Relaxed surfaces of LiNb8O14 (Pbam)

Miller indices refer to the conventional cell with roughly a = 9.4 Å, b = 10.4 Å, c = 6.0 Å. A slab's termination, or an adsorbate's site, needn't be the most stable one. Unless it was free, the lattice is the bulk crystal's, which may come from another functional.

A (021) slab (6 Li, 48 Nb and 84 O atoms, net moment 1 μB), relaxed in r2SCAN with the first 58 atoms held:
138
Lattice="9.1624 0 0 0 15.7131 0 0 0 28.408" pbc="T T F"
Nb 3.398 6.221 11.82
Nb 1.183 14.077 11.82
O 6.939 6.235 11.986
O 6.804 14.091 11.986
O 0 4.516 12.259
O 4.581 4.516 12.259
O 0 12.372 12.259
O 4.581 12.372 12.259
O 2.223 2.797 12.533
O 2.358 10.653 12.533
Nb 5.764 2.811 12.699
Nb 7.979 10.667 12.699
Nb 3.48 1.15 12.907
Nb 1.101 9.006 12.907
O 7 1.256 13.029
O 6.743 9.113 13.029
O 4.534 7.329 13.239
O 9.115 7.318 13.226
O 0.047 15.185 13.239
O 4.628 15.174 13.226
Nb 8.138 5.607 13.515
Nb 5.606 13.463 13.515
O 2.433 5.722 13.648
O 2.148 13.578 13.648
Nb 3.398 3.841 13.886
O 6.939 4.004 13.923
Nb 1.183 11.698 13.886
O 6.804 11.861 13.923
Li 0 2.276 14.204
Li 4.581 10.133 14.204
O 2.223 0.548 14.485
Nb 5.764 0.711 14.522
O 2.358 8.405 14.485
Nb 7.979 8.568 14.522
O 7.014 6.688 14.76
O 6.729 14.544 14.76
Nb 3.557 6.802 14.893
Nb 1.025 14.659 14.893
O 4.534 5.091 15.182
O 9.115 5.08 15.169
O 0.047 12.948 15.182
O 4.628 12.937 15.169
O 2.162 3.296 15.379
O 2.419 11.153 15.379
Nb 5.682 3.403 15.501
Nb 8.062 11.259 15.501
Nb 3.398 1.742 15.709
Nb 1.183 9.598 15.709
O 6.939 1.756 15.875
O 6.804 9.612 15.875
O 0 0.037 16.149
O 4.581 0.037 16.149
O 0 7.893 16.149
O 4.581 7.893 16.149
O 2.358 6.174 16.422
O 2.223 14.031 16.422
Nb 7.979 6.188 16.588
Nb 5.764 14.045 16.588
O 4.683 6.056 7.404
O 9.037 14.279 7.547
O 4.746 8.881 8.536
O 6.539 1.078 8.724
Nb 5.703 7.149 8.654
Nb 7.829 15.145 8.718
O 2.28 7.18 8.846
Nb 3.555 5.645 8.894
O 2.316 15.192 8.852
Nb 1.035 13.636 9.018
O 4.663 3.859 9.23
O 7.093 5.795 9.211
O 6.669 13.7 9.152
O 8.988 11.764 9.263
O 1.165 2.558 9.431
O 2.667 10.416 9.609
Nb 3.312 8.515 9.718
Nb 5.646 2.332 9.756
O 7.126 8.474 9.83
Nb 8.056 10.187 9.914
Nb 1.17 0.586 9.995
Li 3.555 14.591 10.208
Li 8.209 6.806 10.359
O 2.482 12.946 10.518
O 2.249 4.901 10.583
Nb 5.787 5.239 10.574
Nb 7.909 13.156 10.58
O 6.856 3.287 10.801
O 6.845 11.219 10.864
Nb 1.091 3.418 11.13
Nb 3.463 11.232 11.143
O 4.646 1.623 11.21
O 0.049 9.589 11.274
O 4.538 9.594 11.282
O 2.302 7.814 11.475
O 2.386 15.644 11.48
O 0.084 1.702 11.576
Nb 5.612 7.879 11.617
Nb 8.121 0.029 11.703
Nb 1.078 4.51 16.832
O 4.732 10.689 16.839
Nb 3.597 12.364 16.812
O 6.99 12.463 16.865
O 6.918 4.6 16.953
O 9.061 2.759 17.148
O 4.636 2.788 17.152
O 9.111 10.679 17.179
Nb 7.997 1.102 17.266
Nb 5.689 8.939 17.268
O 2.404 1.23 17.571
O 2.185 9.113 17.616
Nb 1.283 7.19 17.837
Nb 3.26 15.062 17.75
O 6.851 7.498 17.858
O 6.868 15.23 17.947
O 2.38 11.597 18.162
O 2.292 3.804 18.33
Nb 5.889 11.762 18.305
Nb 3.679 2.357 18.718
Nb 7.892 3.808 18.692
Nb 0.996 10.25 18.676
O 7.2 1.989 18.794
O 5.808 9.828 18.958
O 4.364 0.494 19.12
O 2.519 6.596 19.245
O 0.123 8.588 19.173
O 1.857 14.485 19.168
Nb 5.435 14.352 19.289
Nb 8.236 6.818 19.454
Nb 1.317 5.145 19.648
O 6.93 5.217 19.614
O 6.752 12.808 19.713
Nb 2.707 12.928 19.655
O 0.054 3.604 19.964
O 4.16 3.338 20.147
Li 5.172 4.868 20.108
O 0.971 11.579 20.117
Li 8.494 12.549 20.26
O 4.078 13.639 20.669
O 0.143 6.209 20.883

A (121) slab (6 Li, 48 Nb and 84 O atoms, net moment 1.9 μB), relaxed in r2SCAN with the first 57 atoms held:
138
Lattice="10.9151 0 0 -4.4673 14.3293 0 0 0 27.2875" pbc="T T F"
O -3.654 12.682 11.415
O 4.276 5.409 11.526
Nb 1.546 3.036 11.688
Nb 5.942 6.721 11.684
Li 4.467 0.486 11.854
O 9.925 0.486 11.854
O 2.234 7.651 11.854
Nb -1.475 8.58 12.023
Nb 2.922 12.265 12.019
O 0.191 9.892 12.181
O 8.122 2.619 12.292
O 1.792 1.119 12.523
O 4.903 8.335 12.471
Nb 6.767 9.302 12.618
O -0.225 3.226 12.737
O 5.234 3.216 12.723
Nb 5.595 12.884 12.721
O 3.078 10.343 12.762
O -2.377 10.357 12.772
Nb 8.075 0.579 12.888
Nb -0.752 11.502 12.888
O 8.861 5.229 13.034
O 1.057 12.445 12.981
O 2.437 3.985 13.407
Nb 3.094 8.46 13.41
O 5.876 11.052 13.508
Nb 4.23 4.883 13.586
Li 0.622 5.92 13.644
O 6.079 5.92 13.644
O -1.612 13.085 13.644
Nb 7.929 6.957 13.702
O 6.282 0.788 13.78
Nb 9.065 3.38 13.877
O -1.193 7.856 13.88
O 3.297 6.611 14.254
O 6.634 13.725 14.307
Nb 1.995 0.339 14.4
Nb 4.083 11.261 14.399
O 3.621 1.483 14.515
O 9.08 1.497 14.525
O 1.468 8.614 14.551
O 6.924 8.625 14.564
Nb 2.097 13.286 14.567
Nb 5.391 2.538 14.67
O 7.256 3.506 14.817
O -0.549 10.721 14.764
O 4.037 9.221 14.995
O 1.052 1.948 15.107
Nb 2.718 3.26 15.265
Nb 4.77 13.904 15.268
O -0.99 4.19 15.434
Li -3.224 11.354 15.434
O 2.234 11.354 15.434
Nb 6.216 5.119 15.603
Nb -0.302 8.804 15.6
O 7.882 6.431 15.761
O 0.431 13.488 15.873
O 1.631 1.245 7.567
O -0.423 3.291 7.776
O 2.628 14.062 7.834
Nb -0.156 1.443 8.448
Nb 1.568 12.555 8.65
O 1.315 5.88 8.778
O -2.835 11.882 8.796
Nb 2.44 1.849 9.194
Nb 0.343 4.197 9.234
O 8.396 6.766 9.243
Nb -1.074 12.693 9.197
O 6.224 13.826 9.184
O 0.489 14.032 9.334
Nb 6.955 0.746 9.434
O 8.714 1.528 9.395
O 1.094 8.638 9.577
O 5.901 2.35 9.766
O 5.626 7.567 9.913
Nb 6.495 11.991 9.918
Nb 7.492 8.295 9.984
O -1.594 9.404 10.028
O 2.627 0.11 10.099
O 1.914 11.365 10.084
O 9.575 4.274 10.235
Nb 0.158 10.184 10.191
Nb 1.236 6.85 10.428
O 3.423 2.993 10.592
Li 4.664 9.065 10.583
O 6.409 10.099 10.571
Nb 0.799 0.461 10.84
O 6.79 4.934 10.87
O 4.68 12.138 10.912
Nb 9.802 2.454 10.992
Nb 5.248 3.779 10.958
Nb 8.544 6.009 11.041
O -0.84 12.026 10.992
O 1.29 4.986 11.142
O -0.472 6.943 11.216
O 2.601 14.234 11.178
O 1.705 4.942 16.018
Nb 3.607 5.856 16.242
O 5.049 11.894 16.157
O -0.186 6.88 16.333
Nb 6.997 8.054 16.332
Nb 2.328 9.316 16.283
O 2.994 14.003 16.279
O -2.365 14.181 16.288
O 5.383 6.938 16.422
Nb 0.426 11.465 16.447
O -2.214 9.055 16.484
O 5.607 1.758 16.563
Nb 0.039 4.969 16.869
Nb 1.062 1.674 17.082
O 2.495 7.583 17.141
O -1.453 11.742 17.146
O 10.283 0.423 17.163
O 2.806 2.471 17.267
Nb 4.637 3.565 17.295
O 6.487 4.259 17.397
Li 7.297 2.477 17.527
Nb 5.824 0.008 17.594
O 0.072 3.138 17.693
O 6.26 9.421 17.661
Nb 5.186 10.973 17.826
O 7.104 12.207 17.84
O 3.491 10.108 17.937
Nb -2.064 13.45 18.035
O 3.766 5.151 18.055
O 1.484 12.351 18.065
Nb 0.494 7.638 18.25
Nb -1.186 9.936 18.16
O -0.443 14.253 18.539
O 0.175 5.691 18.602
O 6.911 0.914 18.67
Li 3.419 8.116 18.714
Nb 6.146 13.65 18.661
O -1.241 8.056 18.835
Nb 1.259 10.534 18.909
O 5.069 12.051 19.348
O 1.707 8.626 19.399
O -0.434 10.92 19.705

A (311) slab (8 Li, 64 Nb and 112 O atoms, net moment 4.4 μB), relaxed in r2SCAN with the first 81 atoms held:
184
Lattice="11.8884 0 0 3.0085 17.9388 0 0 0 26.7116" pbc="T T F"
O 7.448 1.95 11.149
O 8.953 10.919 11.149
O 4.484 1.928 11.191
O 2.895 6.823 11.214
O 11.917 10.892 11.188
O 9.084 6.937 11.299
O 11.974 6.86 11.323
O 6.024 6.799 11.444
Nb 3.021 8.942 11.351
Nb 6.007 0.713 11.606
Nb 11.904 0.65 11.658
Nb 2.879 0.647 11.751
Nb 10.445 5.601 11.942
O 13.285 17.242 12.092
O 10.396 17.257 12.172
O 7.587 17.37 12.152
Nb 13.312 15.244 12.343
O 4.458 17.18 12.283
O 8.934 4.179 12.419
O 4.507 13.158 12.424
Nb 10.448 15.164 12.391
O 3.003 4.14 12.506
Li 5.968 4.16 12.462
O 11.913 4.16 12.462
Nb 4.498 11.094 12.534
Nb 10.395 11.11 12.454
Li 7.473 13.129 12.462
O 10.438 13.1 12.5
O 13.417 13.129 12.462
Nb 4.551 15.148 12.47
O 10.488 9.078 12.641
Nb 13.522 11.014 12.582
O 7.359 8.887 12.773
O 1.66 9.016 12.833
O 4.549 9 12.752
Nb 1.492 2.718 12.982
Nb 9.058 7.673 13.173
Nb 5.93 7.606 13.318
Nb 11.922 7.669 13.267
O 5.913 1.52 13.48
O 2.853 1.382 13.626
O 11.852 1.46 13.601
Nb 11.924 17.316 13.574
O 9.042 1.496 13.71
O 7.453 6.391 13.733
O 3.029 15.365 13.736
O 1.524 6.348 13.817
O 4.489 6.369 13.775
O 11.823 11.243 13.84
O 5.993 15.339 13.775
O 8.957 15.312 13.814
O 9.014 11.279 13.949
O 6.124 11.357 13.924
Nb 11.95 13.361 13.976
O 3.064 11.219 14.07
Nb 3.047 5.132 14.232
Nb 8.944 5.07 14.283
Nb 11.808 5.066 14.377
Nb 7.485 10.02 14.568
O 7.317 3.723 14.717
O 4.428 3.738 14.798
O 1.618 3.851 14.778
O 10.378 3.661 14.909
Nb 4.479 1.645 15.016
Nb 7.343 1.725 14.968
O 5.974 8.599 15.044
Nb 10.471 1.629 15.096
Li 3.009 8.579 15.088
O 8.953 8.579 15.088
O 11.931 8.56 15.131
Nb 7.435 15.529 15.08
Li 4.513 17.549 15.088
O 7.478 17.52 15.126
O 10.457 17.549 15.088
O 13.436 17.577 15.05
Nb 10.562 15.433 15.207
Nb 13.426 15.514 15.159
O 7.528 13.498 15.267
O 4.399 13.307 15.398
O 13.478 13.42 15.378
O 10.589 13.436 15.458
O 7.577 16.993 6.883
O 4.212 17.314 7.829
Nb 6.149 16.363 8.025
Nb 9.016 16.655 8.101
O 13.457 15.354 8.213
O 2.903 10.594 8.29
O 4.663 14.927 8.312
O 10.586 15.446 8.333
O 6.203 10.432 8.417
Nb 6.09 8.349 8.481
O 2.96 6.543 8.643
O 12.015 2.375 8.686
O 2.863 2.355 8.818
O 10.745 12.933 8.809
Nb 3.149 16.06 8.906
Nb 9.006 14.206 9.041
Nb 12.037 14.202 9.107
Nb 1.489 1.084 9.175
O 7.671 12.586 9.236
Nb 6.16 13.985 9.278
O 13.369 12.834 9.516
O 7.812 8.716 9.571
Nb 4.309 10.715 9.602
O 4.545 12.7 9.572
Nb 13.488 10.737 9.73
O 4.513 8.603 9.764
O 5.956 17.456 9.77
O 8.981 17.706 9.814
O 7.655 4.698 9.928
Nb 4.606 6.372 9.918
Nb 1.624 6.575 9.922
O 13.267 8.66 9.901
O 14.689 17.603 9.902
O 1.401 4.659 10.008
Nb 7.413 6.654 10.048
Nb 7.44 10.647 9.963
O 10.308 4.444 10.071
O 4.565 4.574 10.204
Nb 7.562 16.186 10.329
Nb 11.949 3.141 10.449
Nb 2.992 3.18 10.589
Nb 8.808 3.393 10.754
Li 11.47 8.811 10.807
O 11.852 14.975 10.808
O 3.245 15.094 10.76
Nb 3.039 12.823 10.913
O 8.95 14.776 10.914
O 10.261 1.956 10.966
Li 8.983 0.519 11.125
O 6.053 10.924 11.132
O 6.124 14.803 11.062
Nb 10.336 7.149 15.554
Nb 6.125 12.094 15.815
Nb 8.962 12.081 15.954
O 2.944 6.081 16.051
Nb 2.875 11.955 16.072
Nb 5.908 3.775 16.224
O 8.913 5.844 16.2
O 2.928 1.822 16.34
O 5.981 5.871 16.25
O 11.78 5.865 16.307
O 4.457 10.828 16.335
O 11.89 1.817 16.429
O 8.974 1.856 16.386
O 5.963 15.557 16.408
O 8.849 15.661 16.511
O 13.414 10.714 16.603
O 10.516 10.761 16.588
O 12.018 15.481 16.577
O 3.206 15.661 16.583
Nb 8.956 17.63 16.746
Nb 11.925 9.437 16.767
Nb 4.512 14.413 16.905
Nb 5.883 9.488 16.972
Li 11.92 13.658 16.955
O 4.245 8.177 17.102
Nb 1.499 2.676 17.22
Nb 8.848 9.556 17.211
Nb 1.585 6.313 17.423
O 10.477 8.277 17.436
Nb 4.658 6.42 17.506
O 7.453 8.07 17.511
O 3.138 12.997 17.58
Nb 7.445 2.128 17.721
O 7.42 4.117 17.659
O 4.422 4.168 17.749
Li 10.4 5.175 17.662
O 13.105 8.15 17.729
O 8.888 12.963 17.736
O 5.935 13.111 17.698
Nb 7.691 6.135 17.865
O 4.546 0.09 18.005
O 7.266 0.171 17.955
Nb 4.441 1.993 18.094
O 0.988 4.434 18.106
Nb 7.461 11.876 18.3
O 6.139 10.349 18.57
O 2.569 2.469 18.869
O 9.111 5.945 18.879
O 5.973 6.317 18.856
O 8.723 10.355 18.866
Nb 2.87 4.627 18.976
O 5.936 2.153 19.143

A (131) slab (8 Li, 64 Nb and 112 O atoms, net moment 2.8 μB), relaxed in r2SCAN with the first 78 atoms held:
184
Lattice="10.9151 0 0 -1.2434 18.1468 0 0 0 27.2131" pbc="T T F"
O 2.675 5.361 11.411
O 0.191 0.958 11.543
O 7.618 14.366 11.459
O 3.659 17.521 11.519
O 9.858 8.395 11.556
O 1.193 13.072 11.579
Nb 5.321 7.914 11.724
Nb 0.752 9.302 11.833
Nb 6.767 0.293 11.854
Nb 2.922 3.317 11.852
Nb 7.821 12.387 11.921
Nb 2.986 13.917 11.932
O 3.078 1.286 12.201
O 8.538 1.297 12.214
Li 0 5.849 12.193
O 5.458 5.849 12.193
O 2.377 10.401 12.172
O 7.837 10.413 12.185
Li -0.622 14.923 12.193
O 4.836 14.923 12.193
Nb 7.994 8.382 12.534
Nb 4.148 11.405 12.532
Nb 6.685 15.928 12.454
Nb 1.85 17.458 12.465
Nb 10.163 2.397 12.553
Nb 5.595 3.785 12.662
O 1.057 3.303 12.831
O -0.191 10.74 12.843
O 8.479 16.773 12.807
O 6.012 12.324 12.867
O 2.054 15.48 12.927
O 8.24 6.338 12.975
O 3.654 7.854 13.044
O 5.876 1.834 13.072
Nb 3.608 5.736 13.226
Nb 1.475 11.995 13.257
O 9.303 3.8 13.607
O 0.767 8.354 13.584
O 6.223 8.361 13.6
O 8.681 12.873 13.607
O 0.225 17.385 13.613
O 5.681 17.392 13.629
Nb 4.083 1.863 13.987
Nb 4.973 13.751 13.956
O 1.815 5.765 14.141
O 10.367 1.261 14.239
O 2.793 17.892 14.169
O 4.394 10.267 14.286
O 0.435 13.422 14.347
O 6.634 4.296 14.383
O 8.884 8.973 14.406
O 6.639 15.006 14.37
Nb 2.097 3.814 14.551
Nb 8.443 5.203 14.66
Nb 4.598 8.288 14.748
Nb 2.3 14.341 14.681
Nb 9.369 17.364 14.679
Nb -0.238 9.818 14.759
O 2.234 1.75 15.02
Li 7.691 1.75 15.02
O 4.613 6.314 15.012
O 10.069 6.302 14.999
O 1.612 10.823 15.02
Li 7.07 10.823 15.02
O 4.07 15.345 15.041
O 9.526 15.333 15.028
Nb 3.461 11.829 15.281
Nb 9.541 13.359 15.292
Nb 4.77 4.283 15.361
Nb 0.924 7.306 15.359
Nb 5.696 16.444 15.38
Nb 1.127 17.833 15.489
O 5.255 12.674 15.634
O 7.5 6.641 15.671
O 2.789 8.225 15.694
O 7.505 17.351 15.658
O 5.016 2.239 15.802
O 9.745 11.38 15.755
O 0.241 15.809 7.41
Li 4.997 10.632 7.649
O 4.562 12.374 7.665
Nb -0.741 14.201 7.914
O 7.193 16.603 8.021
O 7.954 7.365 8.101
O 2.517 5.811 8.174
O 8.393 13.767 8.305
Nb 1.426 4.153 8.55
O 8.078 3.558 8.609
O 5.876 9.372 8.597
O 1.125 0.238 8.724
O 2.042 12.638 8.73
O 4.396 17.307 8.813
Nb 6.231 7.448 9.001
Nb 6.269 17.977 9.035
Nb 8.725 11.843 9.1
Nb 3.982 13.29 9.088
Nb 9.724 4.311 9.242
O 8.69 9.953 9.193
Nb -0.019 16.472 9.215
O 9.32 0.895 9.315
O 5.531 14.502 9.318
O 6.22 5.373 9.423
O 0.117 14.424 9.642
Nb 7.308 15.511 9.637
Nb 0.171 1.572 9.654
Li 4.67 0.465 9.804
O 1.872 2.779 9.787
Nb 6.515 3.468 9.84
O 0.583 5.347 9.782
Nb 8.796 7.93 9.784
Nb 0.582 12.33 9.821
Nb 2.52 6.551 9.923
O 4.215 7.344 9.949
O 3.039 14.863 9.947
O 6.427 1.49 9.975
O 6.981 11.992 10.104
O 9.198 16.409 10.069
O 0.555 10.497 10.2
O 9.092 5.924 10.26
Nb 6.792 9.795 10.344
Nb 4.717 16.122 10.355
O 1.443 7.919 10.533
O 10.013 3.217 10.778
O 4.702 3.395 10.759
O 4.01 12.415 10.764
O 9.506 12.402 10.803
O 1.056 16.87 10.779
Nb 8.128 17.849 11.132
Nb 7.29 6.043 11.175
O 7.389 3.853 11.421
O 5.091 9.862 11.395
O 0.463 3.68 15.852
O 1.425 15.9 15.912
Nb 0.418 1.609 16.067
Nb 9.219 7.905 16.081
O 7.783 13.297 16.345
O 2.995 4.181 16.371
O 8.508 4.31 16.418
O 5.469 8.902 16.376
O 2.433 13.334 16.439
O 5.003 17.862 16.598
O 9.464 1.697 16.893
Nb 1.746 9.528 16.869
Nb -0.389 15.956 16.877
O 5.81 15.235 17.027
O 1.129 6.115 17.083
O 8.187 9.371 17.143
O -0.517 13.754 17.094
O 3.542 10.747 17.218
O 3.522 0.15 17.279
Nb 5.212 1.139 17.364
O 5.752 4.776 17.405
Nb 5.996 13.406 17.426
Nb 8.549 17.839 17.422
Nb 7.477 5.986 17.552
Nb 10.089 10.247 17.602
O 6.243 11.316 17.643
Li 2.352 16.302 17.61
Nb 1.419 4.196 17.722
O 1.496 2.199 17.799
O 7.152 2.069 17.918
O 9.229 6.679 17.88
Nb 2.715 12.242 17.949
Nb 8.9 3.283 17.988
Nb 6.485 9.273 17.991
O 1.008 11.217 18.011
O 8.65 15.79 17.989
Nb 8.606 13.893 18.058
Nb 1.447 0.165 18.218
Li 2.819 6.62 18.185
Nb 0.137 7.724 18.16
O 2.003 8.364 18.441
O 6.543 7.336 18.45
O 0.677 16.38 18.518
O 10.48 3.973 18.643
O 4.235 13.113 18.62
Nb 5.978 3.39 18.666
O 8.963 12.009 18.908
O 2.515 4.846 18.963
O 10.637 0.233 19.11
O 4.886 1.844 19.149
O 10.137 9.124 19.186
Nb 7.198 11.517 19.334
O 6.209 9.894 19.806
